Relaxed structures: GaP0.4375Sb0.5625/InAs0.9375P0.0625 on InP(001)

Each layer is strained to the substrate's lattice, and an alloy is one quasirandom cell.

A superlattice of the two layers (As23Ga24In24P10Sb15), relaxed in r2SCAN:
96
Lattice="8.3226 0 0 0 8.3226 0 0 0 36.0324" pbc="T T T"
Ga 8.311 4.165 0.545
Ga 4.172 4.112 0.618
Ga 0.111 0.008 0.682
Ga 4.039 0.045 0.742
P 2.048 0.046 2.084
Sb 2.051 4.147 2.092
Sb 6.265 0.029 2.179
Sb 6.274 4.127 2.17
Ga 2.066 6.406 3.42
Ga 1.973 1.956 3.546
Ga 6.239 6.24 3.681
Ga 6.413 2.073 3.793
P 0.117 2.049 5.058
Sb 4.107 2.057 5.095
Sb 0.086 6.259 5.097
Sb 4.059 6.268 5.098
Ga 0.156 0.161 6.505
Ga 0.175 3.989 6.469
Ga 3.962 4.155 6.632
Ga 3.987 0.007 6.678
Sb 6.283 0.045 7.947
Sb 6.277 4.12 7.945
P 2.018 0.044 7.983
P 2.015 4.115 7.975
Ga 1.945 6.241 9.194
Ga 2.051 2.079 9.316
Ga 6.434 6.262 9.427
Ga 6.24 2.062 9.553
P 0.059 2.071 10.691
P 4.08 2.052 10.683
P 0.099 6.267 10.696
Sb 4.119 6.253 10.707
Ga 0.061 4.162 11.901
Ga 0.147 0.024 12.008
Ga 4.119 3.975 12.045
Ga 3.984 0.171 12.14
P 2.021 0.083 13.509
Sb 6.272 0.057 13.468
Sb 6.297 4.098 13.471
Sb 2.039 4.133 13.562
Ga 2.08 6.431 14.839
Ga 6.222 6.243 14.932
Ga 1.917 1.949 15.029
Ga 6.445 2.068 15.12
Sb 4.159 2.047 16.428
Sb 0.017 6.268 16.418
Sb 4.124 6.283 16.446
P 0.04 2.035 16.495
In 8.317 0.092 18.134
In 0.04 4.048 18.062
In 4.122 4.149 18.191
In 4.179 0.016 18.264
As 2.048 0.021 19.743
As 2.041 4.134 19.736
As 6.279 4.139 19.661
As 6.286 0.024 19.76
In 2.069 2.078 21.332
In 6.252 2.109 21.31
In 2.05 6.239 21.275
In 6.278 6.215 21.256
As 4.168 6.234 22.801
As 4.167 2.085 22.863
As 8.316 2.086 22.9
As 8.319 6.234 22.868
In 4.161 4.177 24.406
In 4.165 8.304 24.397
In 8.318 8.307 24.441
In 0 4.174 24.451
As 2.096 4.176 25.988
As 6.227 4.175 25.989
As 2.095 8.305 25.986
As 6.226 8.305 25.988
In 2.082 2.083 27.532
In 6.239 2.079 27.528
In 2.124 6.237 27.578
In 6.196 6.239 27.574
As 4.164 2.089 29.092
As 8.319 2.087 29.099
P 4.163 6.233 29.091
As 8.319 6.231 29.086
In 4.178 4.203 30.622
In 0.004 8.311 30.643
In 4.157 8.28 30.588
In 8.302 4.168 30.676
As 2.097 4.18 32.188
As 2.1 8.301 32.179
As 6.223 8.302 32.167
As 6.221 4.18 32.253
In 6.231 2.037 33.749
In 2.086 2.078 33.713
In 2.112 6.243 33.772
In 6.216 6.287 33.807
As 4.141 2.044 35.318
As 0.013 2.051 35.298
As 0.018 6.282 35.319
As 4.148 6.27 35.415
